Relaxed structures: amorphous As24Ge24S44.2Se7.8

A learned potential made each cell by melting and quenching, and set its density. DFT then relaxed only the atoms.

A cell of the glass (As20Ge20S36Se6), relaxed in r2SCAN-D3:
82
Lattice="13.1355 0 0 0 13.1355 0 0 0 13.1355" pbc="T T T"
S 6.862 2.547 0.078
S 2.668 0.528 0.404
Ge 3.732 8.388 0.68
Ge 11.536 12.882 0.84
As 1.075 5.07 0.983
S 7.486 7.803 1.086
Ge 11.45 6.489 1.264
S 0.211 3.023 1.444
S 9.66 5.133 1.47
S 10.809 8.584 1.633
S 2.394 9.901 1.618
S 5.192 11.734 1.641
S 13.06 11.814 1.938
S 10.299 1.119 2.052
As 6.884 13.065 2.367
S 3.72 7.11 2.545
S 13.068 6.002 2.731
As 8.434 11.128 2.718
As 2.228 8.534 3.506
As 10.129 12.693 3.744
As 3.306 2.459 3.938
S 1.977 0.647 4.307
As 8.65 2.868 4.268
As 6.357 3.926 4.285
S 7.294 10.596 4.574
As 6.344 12.699 4.75
As 9.529 6.527 4.81
S 3.647 9.525 5.019
As 8.55 0.673 5.315
As 5.085 2.186 5.433
Ge 1.617 3.8 5.555
S 12.482 3.896 5.821
As 7.363 7.406 5.78
S 0.183 10.135 5.764
S 2.52 5.906 5.873
Ge 8.915 4.511 6.105
S 11.132 7.392 6.085
Ge 1.581 0.521 6.483
As 6.583 5.119 6.481
Ge 2.208 10.047 6.636
Se 9.909 10.928 6.556
S 12.482 0.381 6.756
Ge 12.109 11.374 7.21
Ge 10.078 8.749 7.505
S 2.14 2.445 7.575
Se 2.857 12.072 7.717
Ge 2.07 6.563 7.943
S 8.044 7.927 7.876
Ge 12.473 3.991 8.067
S 10.116 4.696 8.199
S 8.349 1.515 8.434
S 2.309 8.739 8.453
S 0.07 6.065 8.739
Se 3.888 5.51 9.072
Ge 0.463 2.018 9.401
S 12.29 10.966 9.4
Ge 8.828 3.365 9.522
As 11.54 8.829 9.532
Ge 5.392 10.463 9.533
Se 7.65 11.566 9.694
S 6.88 4.366 9.917
As 6.966 0.703 10.056
S 6.048 8.084 10.85
Se 1.688 3.319 11.106
Ge 4.235 6.68 11.065
As 9.625 8.978 11.192
S 9.743 6.723 11.317
S 9.877 2.875 11.398
S 4.43 11.391 11.423
S 2.538 7.719 12.019
S 12.53 0.534 12.103
As 8.427 1.296 12.138
Ge 6.824 4.502 12.15
Se 12.624 5.926 12.463
S 4.774 5.222 12.672
As 11.421 9.631 12.848
As 6.218 11.389 12.795
Ge 1.074 1.873 12.878
Ge 6.017 8.91 12.964
S 10.092 11.442 13.015
Ge 8.43 6.146 13.05
Ge 1.317 11.763 13.117

A cell of the glass (As18Ge18S34Se6), relaxed in r2SCAN-D3:
76
Lattice="12.815 0 0 0 12.815 0 0 0 12.815" pbc="T T T"
Se 4.578 11.382 0.053
As 2.131 11.87 0.136
Ge 12.524 3.695 0.175
S 11.902 11.377 0.313
As 2.524 1.622 0.402
Ge 7.753 0.695 0.54
S 8.152 11.334 0.474
Se 10.579 8.112 0.662
S 0.707 5.565 0.915
S 8.405 4.793 1.099
Ge 6.202 4.862 1.242
S 12.035 2.385 1.907
S 5.567 6.658 2.404
S 5.187 3.319 2.5
As 1.332 2.122 2.572
Ge 1.746 4.593 2.642
Ge 11.802 10.938 2.563
S 7.307 0.862 2.703
As 8.18 11.559 2.822
As 11.346 8.491 2.92
Ge 4.077 5.169 3.199
S 0.974 11.472 3.347
S 10.254 12.365 3.329
S 4.617 10.395 3.663
S 9.378 8.8 4.046
S 1.804 8.141 4.296
Ge 4.236 8.226 4.545
S 0.704 4.799 4.61
Ge 1.416 10.297 5.325
S 10.725 2.87 5.558
As 3.895 5.377 5.636
Ge 5.093 10.869 5.741
As 5.77 2.767 5.821
As 11.904 1.03 5.912
S 3.516 3.143 5.927
Ge 1.299 6.546 5.987
Ge 10.395 8.661 6.065
S 7.17 11.7 6.125
Se 6.246 5.13 6.167
S 10.995 6.49 6.214
S 12.153 9.956 6.406
S 4.67 8.951 6.733
S 4.021 12.545 6.776
As 9.313 5.582 7.419
As 10.365 12.645 7.479
Ge 6.044 0.029 7.689
Ge 10.646 3.521 7.701
As 0.543 1.682 7.918
Se 8.908 9.154 7.857
S 6.359 2.186 7.962
S 12.797 3.804 8.253
As 9.682 1.647 8.949
Se 4.69 6.689 9.247
Ge 9.521 7.285 9.194
As 1.646 8.638 9.163
As 11.755 0.498 9.44
S 3.147 10.311 9.644
S 6.587 11.79 9.623
S 11.68 7.258 9.908
S 3.491 0.834 10.026
S 7.842 4.109 10.145
As 12.325 9.364 10.282
As 1.927 12.099 10.459
Ge 6.445 5.829 10.662
As 2.627 6.813 10.713
Ge 5.268 0.026 11.092
Se 7.996 7.6 11.058
Ge 4.785 9.301 11.296
S 11.025 4.533 11.546
S 1.116 2.508 11.708
Ge 9.025 3.729 12.049
S 6.145 1.717 12.183
S 5.073 4.951 12.16
S 3.152 8.134 12.406
S 9.579 1.62 12.493
As 12.628 9.233 12.811

A cell of the glass (As20Ge20S36Se6), relaxed in r2SCAN-D3:
82
Lattice="13.1355 0 0 0 13.1355 0 0 0 13.1355" pbc="T T T"
Ge 5.509 2.897 0.149
As 7.531 11.529 0.058
S 1.618 1.539 0.241
S 7.831 3.377 0.327
Ge 5.271 10.172 0.336
Ge 0.393 12.738 0.519
S 4.494 4.806 0.699
S 10.083 5.865 0.912
As 9.557 10.294 0.88
As 10.202 0.994 1.053
As 6.243 7.954 1.083
S 12.866 8.481 1.194
Ge 1.418 6.959 1.299
S 0.531 4.985 1.682
Ge 7.852 0.192 1.779
Se 4.988 1.332 1.891
As 2.666 2.039 2.22
S 8.131 8.878 2.178
S 4.999 10.83 2.543
S 0.252 12.356 2.698
S 2.757 7.77 2.912
Ge 6.929 10.424 3.527
S 8.266 12.121 3.743
As 2.135 13.131 3.693
S 12.691 7.212 4.274
Se 8.392 3.043 4.537
S 6.096 5.573 4.455
Ge 1.715 7.032 4.724
S 10.973 0.621 4.88
Se 9.38 6.698 4.958
S 1.315 1.438 5.257
S 12.059 3.927 5.27
S 2.402 4.988 5.349
Se 6.244 9.226 5.452
Ge 10.344 2.566 5.771
As 7.848 5.008 5.822
Ge 11.53 6.031 5.78
Ge 4.552 5.103 6.003
Ge 12.735 0.324 6.193
S 2.275 8.437 6.361
S 9.544 10.843 6.37
S 0.203 11.296 6.371
S 4.823 3.041 6.783
Ge 7.813 9.783 7.156
Ge 10.833 9.283 7.544
S 8.39 0.774 7.879
S 4.976 6.208 7.911
As 4.317 10.822 7.938
As 12.083 6.816 8.082
As 1.51 7.269 8.139
S 3.487 12.933 8.114
As 10.013 2.246 8.223
Se 12.194 1.147 8.358
Se 8.799 8.206 8.554
Ge 0.25 11.236 8.639
S 12.498 4.607 8.74
S 6.524 10.969 8.715
Ge 4.788 4.109 8.767
Ge 8.628 12.212 9.443
S 1.408 9.214 9.458
S 11.493 10.593 9.484
As 1.804 12.983 9.57
S 6.502 3.336 10.013
As 3.571 9.705 10.063
As 3.071 3.732 10.431
S 9.352 5.174 10.465
Ge 11.53 4.807 10.729
As 4.858 2.1 11.025
As 3.075 11.799 11.335
S 12.625 6.622 11.448
As 7.447 0.125 11.482
As 4.264 5.854 11.842
As 6.901 7.338 12.013
As 9.104 1.851 12.148
S 12.019 3.146 12.059
S 10.013 9.016 12.236
Ge 8.46 5.572 12.493
S 2.656 7.35 12.568
S 1.365 10.983 12.578
Ge 0.929 4.125 12.675
S 11.429 12.668 12.861
Ge 11.358 7.439 13.087

A cell of the glass (As20Ge20S37Se7), relaxed in r2SCAN-D3:
84
Lattice="13.2518 0 0 0 13.2518 0 0 0 13.2518" pbc="T T T"
S 3.35 11.175 0.04
Ge 10.767 12.371 0.036
As 9.659 2.508 0.553
Ge 11.051 4.633 0.737
Se 5.133 5.284 0.7
As 4.292 13.085 0.709
Ge 7.91 8.028 0.773
S 6.599 12.892 0.862
S 10.944 10.391 1.118
S 13.165 4.12 1.159
S 11.157 0.992 1.283
As 7.44 5.67 1.46
S 10.295 6.252 1.918
As 8.858 10.122 1.93
S 8.496 2.685 2.495
S 3.694 8.191 2.528
Ge 4.487 6.132 2.789
S 2.412 1.212 3.023
Ge 12.964 3.438 3.326
Ge 1.321 6.975 3.304
S 1.679 10.799 3.496
S 2.74 4.992 3.555
As 10.262 2.995 3.848
As 6.766 6.441 3.756
S 9.576 9.125 3.815
S 5.001 11.88 3.883
Ge 2.869 12.498 4.032
S 12.601 5.598 4.384
S 8.605 12.803 4.405
Se 12.191 13.093 4.385
As 7.08 4.199 4.746
Ge 3.297 9.257 4.711
As 2.555 2.297 5
S 4.793 1.922 5.118
Ge 10.232 0.904 5.239
Ge 8.995 10.749 5.232
S 1.493 7.913 5.464
As 9.387 4.491 5.609
S 6.977 10.081 5.922
As 5.909 12.061 5.991
As 0.061 11.98 6.143
Se 2.195 0.082 6.268
Ge 0.108 4.959 6.344
S 12.832 2.764 6.514
S 6.099 4.85 6.708
S 10.597 10.455 6.763
S 2.345 4.977 6.937
Ge 9.279 2.447 7.057
Ge 5.51 2.767 7.086
S 4.744 7.549 7.414
Se 4.119 11.263 7.464
S 7.312 1.531 7.688
S 12.267 5.681 8.145
Ge 2.475 7.225 8.053
As 10.262 12.197 8.19
As 12.583 12.996 8.3
Ge 12.281 3.459 8.579
Ge 4.985 9.384 8.575
S 4.039 2.305 8.69
S 8.814 6.219 9.032
S 10.299 2.6 9.089
Ge 2.583 4.017 9.051
As 0.524 11.003 9.182
S 7.056 9.677 9.379
As 6.654 5.935 9.853
Se 0.725 2.883 10.093
As 10.131 10.658 10.137
S 1.939 12.472 10.121
Se 3.276 5.755 10.33
S 3.61 9.168 10.364
S 5.377 12.5 10.663
Se 8.286 0.655 10.963
Ge 6.927 8.172 11.046
Ge 9.363 5.776 11.13
Ge 3.576 11.282 11.073
As 12.39 10.496 11.193
S 7.5 4.657 11.585
S 11.321 5.05 11.706
As 4.542 1.013 11.761
As 8.8 11.8 11.915
S 9.076 7.938 11.962
S 12.665 12.49 12.156
As 6.829 1.439 12.789
S 6.075 8.905 12.946

A cell of the glass (As20Ge19S36Se6), relaxed in r2SCAN-D3:
81
Lattice="13.0845 0 0 0 13.0845 0 0 0 13.0845" pbc="T T T"
Ge 12.807 2.344 0.108
As 9.584 4.654 0.179
As 0.737 9.942 0.325
As 10.338 2.292 0.517
S 6.195 0.149 0.663
Ge 8.107 10.295 0.924
As 3.775 4.802 1.008
Se 9.936 8.604 1.005
Ge 4.186 1.145 1.069
S 3.464 8.578 1.239
S 9.499 11.864 1.727
S 0.997 2.665 1.877
S 6.656 6.562 1.862
S 3.097 12.651 2.134
S 4.65 3.059 2.154
S 9.596 4.935 2.411
Ge 5.37 8.289 2.411
Ge 12.903 10.678 2.363
S 6.789 10.011 2.672
As 10.472 10.11 2.869
S 12.513 12.753 3.003
Ge 8.55 2.947 3.186
Ge 1.443 0.823 3.336
Ge 2.479 8.315 3.25
Se 1.381 6.202 3.353
As 12.102 3.972 4.024
S 1.208 9.931 4.06
As 5.805 13.074 4.183
S 4.384 8.045 4.409
S 10.714 2.23 4.687
S 7.414 4.111 4.852
Se 7.949 0.419 5.196
S 5.545 11.068 5.167
Se 0.927 3.326 5.48
As 4.131 1.411 5.585
As 10.755 5.344 5.692
Ge 1.411 5.617 5.651
As 2.986 12.182 5.992
Ge 7.368 2.439 6.282
S 9.852 9.093 6.294
As 7.647 8.51 6.395
S 0.739 12.516 6.498
As 10.892 3.112 6.819
As 12.548 6.622 6.758
Se 3.35 6.125 6.963
S 5.4 2.136 7.316
Ge 6.276 11.738 7.302
As 7.89 6.274 7.567
S 8.954 2.65 7.848
S 3.775 11.161 7.897
As 12.807 9.311 8.1
S 6.949 9.636 8.173
As 10.251 9.167 8.504
Ge 0.573 12.664 8.673
S 0.013 5.561 8.777
As 9.849 6.666 8.931
S 11.698 0.526 9.053
Ge 2.394 5.738 9.094
S 2.219 0.918 9.382
Ge 3.797 12.486 9.734
S 0.597 10.71 9.754
Ge 0.111 7.661 9.855
S 3.593 4.16 10.037
As 7.635 6.775 9.975
S 5.888 0.13 10.104
Se 7.511 4.356 10.366
S 2.237 7.446 10.516
Ge 11.359 13.052 11.209
S 10.44 11.009 11.303
S 11.7 7.536 11.456
S 9.712 1.425 11.615
S 3.661 11.214 11.575
S 0.529 3.954 11.801
S 7.144 10.246 12.009
Ge 5.72 12 11.984
Ge 2.732 3.687 12.119
S 3.242 1.531 12.204
S 0.051 0.228 12.47
Ge 11.706 9.586 12.498
As 7.216 3.907 12.688
As 5.755 5.883 12.98

A cell of the glass (As18Ge19S35Se7), relaxed in r2SCAN-D3:
79
Lattice="12.9893 0 0 0 12.9893 0 0 0 12.9893" pbc="T T T"
As 7.981 6.378 0.119
S 5.803 12.542 0.229
Ge 6.311 10.368 0.417
S 9.558 4.775 0.519
As 2.653 5.824 0.462
Ge 1.069 1.908 0.797
Ge 0.193 5.453 0.811
S 12.826 9.624 0.796
Ge 3.662 12.66 0.755
Ge 1.083 11.436 0.99
S 12.715 0.205 1.323
S 3.257 1.815 1.288
As 2.917 8.097 1.517
S 8.715 1.307 1.726
S 0.067 3.501 2.003
As 6.774 5.94 2.21
S 11.765 6.678 2.159
S 2.801 11.425 2.428
Ge 5.157 7.725 2.556
S 6.062 9.83 2.55
Ge 12.839 8.551 2.806
As 7.605 2.773 3.151
S 1.875 8.019 3.533
As 10.043 0.404 3.63
Se 5.703 1.441 3.745
As 8.406 7.098 3.652
S 11.715 10.047 4.112
S 8.54 11.81 4.091
As 1.674 1.804 4.521
S 4.814 7.21 4.718
As 1.825 4.291 4.869
Ge 7.276 0.362 5.16
As 8.991 2.075 5.167
S 12.513 1.42 5.319
As 12.359 4.636 5.326
S 8.147 5.635 5.352
As 6.896 7.499 5.562
S 12.791 6.808 5.873
Se 3.121 0.975 6.174
As 12.347 9.703 6.301
S 5.961 12.554 6.771
Se 6.224 3.372 6.944
S 0.787 11.321 6.9
S 2.579 4.587 6.967
S 8.552 9.904 6.967
Ge 12.693 0.265 7.194
Ge 3.948 2.892 7.396
As 11.214 6.69 7.557
Ge 10.481 10.736 7.702
As 12.236 4.467 7.811
S 10.552 12.977 7.777
Ge 6.906 10.997 8.013
S 10.351 3.31 8.325
S 5.035 9.818 8.347
S 0.928 1.393 8.668
As 6.616 2.814 9.294
Ge 12.559 7.723 9.484
Se 4.204 2.597 9.727
Se 3.99 6.732 9.76
S 7.552 11.882 9.934
S 7.242 4.854 9.992
S 7.68 8.071 10.026
Se 10.833 10.073 10.015
Ge 5.499 8.535 10.107
S 0.971 5.632 10.174
Ge 11.127 3.008 10.402
As 12.728 1.137 10.578
Ge 8.538 10.037 10.72
S 10.939 6.964 11.029
S 9.546 1.709 11.354
As 2.194 7.191 11.354
Ge 12.085 5.148 11.541
S 1.167 2.519 11.657
Ge 6.018 5.189 11.956
S 2.276 11.9 12.147
S 4.919 9.079 12.219
Se 6.271 2.939 12.944
S 8.503 10.254 12.944
Ge 8.593 2.852 12.966
